Relaxed surfaces of Cs5CBr4 (P-1)

Miller indices refer to the conventional cell with roughly a = 9.8 Å, b = 9.7 Å, c = 9.6 Å, alpha = 78.6°, beta = 67.7°, gamma = 90.5°. A slab's termination, or an adsorbate's site, needn't be the most stable one. Unless it was free, the lattice is the bulk crystal's, which may come from another functional.

A (100) slab (16 Br, 4 C and 20 Cs atoms), relaxed in r2SCAN:
40
Lattice="9.6036 0 0 1.9032 9.4617 0 0 0 33.011" pbc="T T F"
Br 10.037 8.26 7.961
Cs 7.258 5.984 8.133
Cs 1.374 1.141 8.598
Br 4.474 3.689 9.108
Cs 6.974 1.3 10.198
Br 9.389 4.146 10.249
Cs 2.65 6.626 10.206
Br 5.899 8.45 10.259
C 0.311 0.276 11.469
Cs 2.785 2.268 12.037
Cs 8.892 7.324 12.224
C 11.335 9.343 12.562
Cs 8.789 2.881 13.7
Br 2.07 5.375 13.738
Cs 4.518 8.09 13.747
Br 5.683 0.995 13.796
Br 7.541 6.228 15.384
Br 1.898 1.583 15.73
Cs 10.475 8.745 15.662
Cs 4.764 3.883 15.851
Cs 10.442 4.75 17.161
Br 3.704 7.05 17.281
Cs 6.634 9.35 17.349
Br 7.665 2.405 17.627
Br 9.523 7.638 19.215
Cs 1.085 0.543 19.264
Br 3.533 3.258 19.273
Cs 6.418 5.752 19.311
C 5.775 8.752 20.449
Cs 6.315 1.309 20.788
Cs 2.817 6.365 20.974
C 5.292 8.357 21.542
Br 9.307 0.183 22.752
Cs 2.953 2.007 22.805
Br 5.817 4.487 22.762
Cs 8.233 7.333 22.813
Br 1.129 4.944 23.903
Cs 4.229 7.492 24.413
Cs 7.949 2.65 24.878
Br 5.169 0.374 25.05

A (100) slab (16 Br, 4 C and 20 Cs atoms), relaxed in r2SCAN with the first 24 atoms held:
40
Lattice="9.6036 0 0 1.9032 9.4617 0 0 0 35.68" pbc="T T F"
C 0.141 0.07 12.739
Cs 2.599 2.121 13.226
Cs 8.908 7.341 13.472
C 11.366 9.392 13.958
Br 2.122 5.326 15.024
Br 5.64 1.041 15.078
Cs 8.775 2.898 15.128
Cs 4.532 8.086 15.133
Br 7.551 6.232 16.706
Cs 10.455 8.733 16.995
Br 1.899 1.58 17.087
Cs 4.739 3.868 17.173
Cs 10.468 4.765 18.507
Br 3.704 7.053 18.593
Cs 6.654 9.361 18.685
Br 7.655 2.401 18.974
Cs 1.071 0.548 20.547
Cs 6.431 5.736 20.552
Br 9.566 7.593 20.602
Br 3.481 3.308 20.656
C 5.744 8.703 21.722
Cs 6.299 1.292 22.208
Cs 3.004 6.512 22.454
C 5.462 8.563 22.941
Cs 10.204 4.847 8.444
Br 10.255 8.149 9.07
Br 3.595 3.486 9.836
Cs 1.502 0.632 9.868
Cs 6.942 1.254 11.376
Br 9.311 4.054 11.65
Cs 2.829 6.535 11.692
Br 5.922 8.446 11.728
Br 9.284 0.188 23.952
Cs 2.774 2.098 23.988
Br 5.895 4.579 24.03
Cs 8.265 7.379 24.304
Br 2.008 5.147 25.844
Cs 4.101 8.001 25.812
Br 4.951 0.484 26.61
Cs 5.002 3.786 27.236

A (101) slab (16 Br, 4 C and 20 Cs atoms), relaxed in r2SCAN:
40
Lattice="9.6512 0 0 -1.9765 10.5985 0 0 0 31.0821" pbc="T T F"
Br 5.862 8.525 8.241
Cs 0.873 0.196 8.41
Cs 3.112 6.278 8.846
Br 0.42 3.772 8.989
Cs 6.927 1.261 9.822
Br 1.928 9.59 9.775
Cs -1.15 6.979 10.281
Br 5.689 4.591 10.713
Cs 2.699 2.301 11.385
C 7.78 10.026 11.406
C 9.507 0.631 11.682
Cs 5.019 8.378 11.779
Br 1.999 6.034 12.485
Cs 8.751 3.609 12.709
Br 5.632 0.871 13.278
Cs 0.62 9.313 13.264
Br 7.442 6.965 14.107
Cs 4.841 4.45 14.259
Cs 8.832 0.005 14.886
Br 1.912 2.356 14.865
Br 7.656 3.246 16.217
Cs 0.736 5.597 16.196
Cs 4.728 1.152 16.823
Br 0.15 9.236 16.975
Br 3.937 4.731 17.804
Cs 6.971 6.887 17.818
Cs 0.817 1.993 18.373
Br 5.592 10.167 18.597
Cs 2.573 7.822 19.303
C 0.061 4.971 19.4
Cs 6.869 3.301 19.697
C -0.188 6.174 19.676
Br 3.879 1.01 20.369
Cs -0.909 9.221 20.801
Cs 2.642 4.341 21.26
Br 5.664 6.611 21.308
Br 9.148 1.83 22.093
Cs 4.48 9.922 22.236
Cs -0.955 5.405 22.672
Br 1.73 7.675 22.841

A (10-1) slab (16 Br, 4 C and 20 Cs atoms), relaxed in r2SCAN with the first 18 atoms held:
40
Lattice="9.6512 0 0 1.8112 15.9709 0 0 0 26.1742" pbc="T T F"
C 1.99 7.545 11.013
Br 9.492 14.778 11.136
Br 5.906 5.991 11.246
Cs 6.818 2.423 11.418
Cs 4.486 9.476 11.739
Br 4.026 13.159 12.004
Cs 1.055 0.916 12.221
Br 9.622 4.4 12.659
Cs 8.868 7.928 12.689
Br 3.9 2.983 13.515
Cs 6.465 15.426 13.485
Cs 2.815 6.467 13.954
Br 1.655 10.195 14.17
Cs 10.847 13.878 14.435
Cs 6.703 4.96 14.757
Br 7.616 1.392 14.928
Br 5.84 8.576 15.039
C 3.691 15.809 15.161
Cs 4.472 8.349 7.97
Br 3.628 11.772 7.974
Cs 2.575 15.155 8.685
Br 9.5 2.609 8.9
Cs 8.961 6.161 9.231
Cs 6.561 13.226 9.469
Br 7.479 9.693 9.671
C 2.063 7.704 9.765
Br 3.826 0.673 9.913
Cs 2.81 4.321 10.328
Cs 10.787 10.932 10.411
Cs 1.06 3.063 15.846
Cs 4.546 12.422 15.763
Br 9.695 6.71 16.261
C 3.618 15.65 16.409
Br 7.854 13.661 16.503
Cs 8.771 10.128 16.705
Cs 4.56 1.222 16.943
Br 4.021 4.774 17.274
Cs 3.106 8.199 17.49
Br 2.053 11.582 18.2
Cs 10.861 15.005 18.204

A (010) slab (16 Br, 4 C and 20 Cs atoms), relaxed in r2SCAN:
40
Lattice="9.6036 0 0 -3.6996 9.0209 0 0 0 34.2083" pbc="T T F"
Cs 4.921 4.063 8.227
Br 5.944 7.372 8.302
Cs 0.823 1.654 9.484
Br 1.992 5.232 9.734
Cs 3.252 8.588 10.345
Br 7.581 3.52 10.388
Cs -1.159 7.043 10.937
Br 3.998 1.626 11.063
Cs 4.821 5.285 12.174
C 0.108 0.61 12.404
C 5.75 8.4 12.383
Cs 1.017 3.695 12.9
Cs 6.957 1.892 13.573
Br 1.959 7.388 13.633
Br -1.802 5.462 14.285
Cs 2.615 0.243 14.403
Br 3.945 3.579 15.337
Cs 5.092 7.568 15.488
Br -0.22 2.059 16.353
Cs 1.036 5.578 16.628
Cs 6.771 4.312 17.581
Br -1.577 7.831 17.856
Cs 2.715 2.322 18.72
Br 3.863 6.311 18.872
Cs 8.892 0.626 19.805
Br 0.006 4.428 19.923
Br 5.848 2.502 20.576
Cs 0.85 7.998 20.635
Cs 6.791 6.194 21.309
C 1.795 0.259 21.804
C 2.058 1.49 21.826
Cs 2.986 4.604 22.034
Br 3.809 8.264 23.145
Cs -0.638 2.846 23.272
Br 0.227 6.37 23.82
Cs 4.555 1.302 23.863
Br 5.815 4.658 24.475
Cs -2.619 8.235 24.725
Br 1.863 2.518 25.907
Cs 2.886 5.827 25.981
